Relaxed structures: Pm-3m ScRh3(100) on P63/mmc NiSb(10-10)

4 cells of ScRh3(100) on 3 of NiSb(10-10), with [010] along [1-210]; the film is strained by +0.6% and −1.7% in the plane and +0.7% along its normal. The learned potential PET-MAD placed the film on the substrate, for up to three pairs of terminations. DFT then relaxed up to 6 Å on each side of the interface, with the rest of the substrate held and the rest of the film rigid, and the same atoms of each slab alone.

The interface (24 Ni, 36 Rh, 24 Sb and 12 Sc atoms), relaxed in r2SCAN+rVV10:
96
Lattice="3.9148 0 0 0 15.3045 0 0 0 38.4" pbc="T T F"
Sb 0.001 1.274 7.394
Sb 0.001 6.376 7.394
Sb 0.001 11.477 7.394
Ni 1.956 0.03 8.554
Ni 1.958 2.518 8.553
Ni 1.956 5.131 8.554
Ni 1.958 7.62 8.553
Ni 1.956 10.233 8.554
Ni 1.958 12.722 8.553
Sb 3.914 3.825 9.477
Sb 3.914 8.927 9.477
Sb 3.914 14.028 9.477
Sb 1.957 1.275 10.753
Sb 1.957 6.377 10.753
Sb 1.957 11.478 10.753
Ni 0.001 2.559 11.828
Ni 3.914 5.094 11.827
Ni 0.001 7.66 11.828
Ni 3.914 10.195 11.827
Ni 0.001 12.762 11.828
Ni 3.914 15.297 11.827
Sb 1.957 3.826 12.947
Sb 1.957 8.928 12.947
Sb 1.957 14.029 12.947
Sb 0 1.275 14.078
Sb 0 6.377 14.078
Sb 0 11.478 14.078
Ni 1.953 2.576 15.143
Ni 1.953 15.28 15.144
Ni 1.965 7.649 15.226
Ni 1.964 10.208 15.226
Ni 1.95 5.117 15.252
Ni 1.95 12.739 15.252
Sb 3.906 3.867 16.333
Sb 0.008 8.929 16.288
Sb 3.906 13.989 16.335
Sb 1.908 1.277 17.319
Sb 1.954 6.244 17.599
Sb 1.954 11.613 17.6
Ni 3.86 0.036 18.424
Ni 3.86 2.519 18.425
Ni 0.02 7.615 18.466
Ni 0.019 10.242 18.468
Ni 3.863 5.167 19.069
Ni 3.864 12.694 19.065
Sb 2.002 8.927 19.348
Sb 1.894 3.451 19.629
Sb 1.894 14.411 19.629
Rh 3.799 7.099 21.143
Rh 3.799 10.765 21.142
Rh 1.87 1.28 21.212
Rh 1.852 5.435 21.17
Rh 1.852 12.428 21.17
Rh 3.837 3.259 21.272
Rh 3.837 14.604 21.272
Rh 1.817 8.933 21.744
Rh 3.82 1.28 23.154
Sc 1.864 3.258 23.185
Rh 3.814 5.138 23.2
Rh 3.814 12.727 23.2
Sc 1.864 14.607 23.185
Rh 3.787 8.933 23.347
Sc 1.85 6.934 23.351
Sc 1.85 10.931 23.353
Rh 1.855 1.28 25.124
Rh 3.812 3.174 25.14
Rh 3.812 14.691 25.14
Rh 1.852 5.068 25.2
Rh 3.806 7.001 25.228
Rh 1.844 8.933 25.221
Rh 3.806 10.864 25.229
Rh 1.852 12.798 25.2
Rh 3.808 1.28 27.142
Sc 1.85 3.194 27.125
Rh 3.808 5.106 27.142
Sc 1.85 7.02 27.125
Rh 3.808 8.933 27.142
Sc 1.85 10.847 27.125
Rh 3.808 12.759 27.142
Sc 1.85 14.673 27.125
Rh 1.852 1.28 29.08
Rh 3.81 3.191 29.081
Rh 1.852 5.106 29.08
Rh 3.81 7.017 29.081
Rh 1.852 8.932 29.08
Rh 3.81 10.844 29.081
Rh 1.852 12.758 29.08
Rh 3.81 14.67 29.081
Rh 3.811 1.279 30.981
Sc 1.855 3.192 31.006
Rh 3.811 5.105 30.981
Sc 1.855 7.018 31.006
Rh 3.811 8.931 30.981
Sc 1.855 10.844 31.006
Rh 3.811 12.757 30.981
Sc 1.855 14.67 31.006

The strained slab of Pm-3m ScRh3(100) alone (36 Rh and 12 Sc atoms), relaxed in r2SCAN+rVV10:
48
Lattice="3.9148 0 0 0 15.3045 0 0 0 23.04" pbc="T T F"
Rh 1.835 1.283 6.695
Rh 3.792 3.197 6.688
Rh 1.835 5.11 6.695
Rh 3.792 7.022 6.688
Rh 1.835 8.936 6.695
Rh 3.792 10.849 6.688
Rh 1.835 12.762 6.695
Rh 3.792 14.674 6.688
Rh 3.792 1.284 8.595
Sc 1.834 3.197 8.569
Rh 3.792 5.11 8.596
Sc 1.834 7.023 8.569
Rh 3.792 8.936 8.595
Sc 1.834 10.849 8.569
Rh 3.792 12.762 8.596
Sc 1.834 14.675 8.569
Rh 1.834 1.284 10.526
Rh 3.792 3.197 10.514
Rh 1.834 5.11 10.526
Rh 3.792 7.023 10.514
Rh 1.834 8.937 10.526
Rh 3.792 10.849 10.514
Rh 1.834 12.763 10.526
Rh 3.792 14.676 10.514
Rh 3.791 1.284 12.474
Sc 1.834 3.198 12.457
Rh 3.791 5.11 12.474
Sc 1.834 7.024 12.457
Rh 3.791 8.936 12.474
Sc 1.834 10.85 12.457
Rh 3.791 12.763 12.474
Sc 1.834 14.676 12.457
Rh 1.835 1.283 14.412
Rh 3.793 3.195 14.412
Rh 1.835 5.109 14.412
Rh 3.793 7.021 14.412
Rh 1.835 8.935 14.412
Rh 3.793 10.847 14.412
Rh 1.835 12.762 14.412
Rh 3.793 14.673 14.412
Rh 3.794 1.283 16.313
Sc 1.838 3.196 16.338
Rh 3.794 5.109 16.313
Sc 1.838 7.022 16.338
Rh 3.794 8.935 16.313
Sc 1.838 10.848 16.338
Rh 3.794 12.761 16.313
Sc 1.838 14.674 16.338

The interface (24 Ni, 36 Rh, 24 Sb and 12 Sc atoms), relaxed in r2SCAN+rVV10:
96
Lattice="3.9148 0 0 0 15.3045 0 0 0 38.4" pbc="T T F"
Sb 0.001 1.274 7.266
Sb 0.001 6.376 7.266
Sb 0.001 11.477 7.266
Ni 1.956 0.03 8.426
Ni 1.958 2.518 8.425
Ni 1.956 5.131 8.426
Ni 1.958 7.62 8.425
Ni 1.956 10.233 8.426
Ni 1.958 12.722 8.425
Sb 3.914 3.825 9.349
Sb 3.914 8.927 9.349
Sb 3.914 14.028 9.349
Sb 1.957 1.275 10.625
Sb 1.957 6.377 10.625
Sb 1.957 11.478 10.625
Ni 0.001 2.559 11.699
Ni 3.914 5.094 11.698
Ni 0.001 7.66 11.699
Ni 3.914 10.195 11.698
Ni 0.001 12.762 11.699
Ni 3.914 15.297 11.698
Sb 1.957 3.826 12.819
Sb 1.957 8.928 12.819
Sb 1.957 14.029 12.819
Sb 0 1.275 13.949
Sb 0 6.377 13.949
Sb 0 11.478 13.949
Ni 1.957 5.093 15.04
Ni 1.957 7.671 15.039
Ni 1.958 0.013 15.084
Ni 1.957 2.556 15.105
Ni 1.957 10.207 15.117
Ni 1.958 12.746 15.082
Sb 0 14.032 16.108
Sb 0 3.801 16.201
Sb 0 8.966 16.211
Sb 1.957 6.39 17.25
Sb 1.958 1.376 17.414
Sb 1.958 11.395 17.43
Ni 0 0.035 18.289
Ni 0 5.145 18.348
Ni 0 12.749 18.298
Ni 0 7.633 18.362
Ni 0 2.56 18.688
Ni 0 10.241 18.755
Sb 1.958 14.05 19.32
Sb 1.957 4.09 19.465
Sb 1.957 8.693 19.477
Rh 1.957 6.439 21.236
Sc 0 0.697 21.258
Sc 0 12.169 21.264
Rh 1.957 10.324 21.449
Rh 1.957 2.545 21.486
Sc 0 4.551 21.598
Sc 0 8.335 21.613
Rh 1.958 14.094 21.767
Rh 1.957 0.738 23.428
Rh 0 2.554 23.365
Rh 1.957 4.54 23.394
Rh 0 6.438 23.379
Rh 1.957 8.343 23.395
Rh 0 10.33 23.358
Rh 1.957 12.137 23.417
Rh 0 14.094 23.45
Sc 0 4.515 25.337
Rh 1.957 6.441 25.348
Sc 0 8.37 25.335
Sc 0 0.705 25.381
Rh 1.957 2.612 25.377
Rh 1.957 10.273 25.372
Sc 0 12.177 25.378
Rh 1.957 14.093 25.401
Rh 1.957 0.701 27.312
Rh 0 2.617 27.308
Rh 1.957 4.527 27.312
Rh 0 6.443 27.308
Rh 1.957 8.353 27.312
Rh 0 10.269 27.308
Rh 1.957 12.179 27.312
Rh 0 14.095 27.308
Sc 0.001 0.706 29.241
Sc 0.001 4.532 29.241
Sc 0.001 8.359 29.241
Sc 0.001 12.185 29.241
Rh 1.957 2.617 29.266
Rh 1.957 6.443 29.266
Rh 1.957 10.269 29.266
Rh 1.957 14.095 29.266
Rh 1.959 0.698 31.113
Rh 0.001 2.617 31.103
Rh 1.959 4.524 31.113
Rh 0.001 6.444 31.103
Rh 1.959 8.35 31.113
Rh 0.001 10.27 31.103
Rh 1.959 12.176 31.113
Rh 0.001 14.096 31.103

The strained slab of Pm-3m ScRh3(100) alone (36 Rh and 12 Sc atoms), relaxed in r2SCAN+rVV10:
48
Lattice="3.9148 0 0 0 15.3045 0 0 0 23.04" pbc="T T F"
Sc 3.914 0.722 6.636
Sc 3.914 4.548 6.636
Sc 3.914 8.374 6.636
Sc 3.914 12.2 6.636
Rh 1.956 2.635 6.784
Rh 1.956 6.461 6.784
Rh 1.956 10.287 6.784
Rh 1.956 14.113 6.784
Rh 1.956 0.722 8.633
Rh 3.914 2.635 8.624
Rh 1.956 4.548 8.633
Rh 3.914 6.461 8.623
Rh 1.956 8.374 8.633
Rh 3.914 10.287 8.623
Rh 1.956 12.2 8.633
Rh 3.914 14.113 8.624
Sc 3.914 0.722 10.574
Rh 1.956 2.635 10.612
Sc 3.914 4.549 10.574
Rh 1.956 6.461 10.612
Sc 3.914 8.374 10.574
Rh 1.956 10.287 10.612
Sc 3.914 12.201 10.575
Rh 1.956 14.113 10.612
Rh 1.956 0.72 12.536
Rh 3.914 2.637 12.532
Rh 1.956 4.546 12.536
Rh 3.914 6.463 12.532
Rh 1.956 8.373 12.536
Rh 3.914 10.289 12.532
Rh 1.956 12.199 12.536
Rh 3.914 14.115 12.532
Sc 0 0.726 14.465
Rh 1.956 2.637 14.49
Sc 0 4.552 14.465
Rh 1.956 6.463 14.49
Sc 0 8.378 14.465
Rh 1.956 10.289 14.49
Sc 0 12.204 14.465
Rh 1.956 14.115 14.49
Rh 1.958 0.718 16.337
Rh 0 2.637 16.327
Rh 1.958 4.544 16.337
Rh 0 6.463 16.327
Rh 1.958 8.37 16.337
Rh 0 10.289 16.327
Rh 1.958 12.196 16.337
Rh 0 14.116 16.327
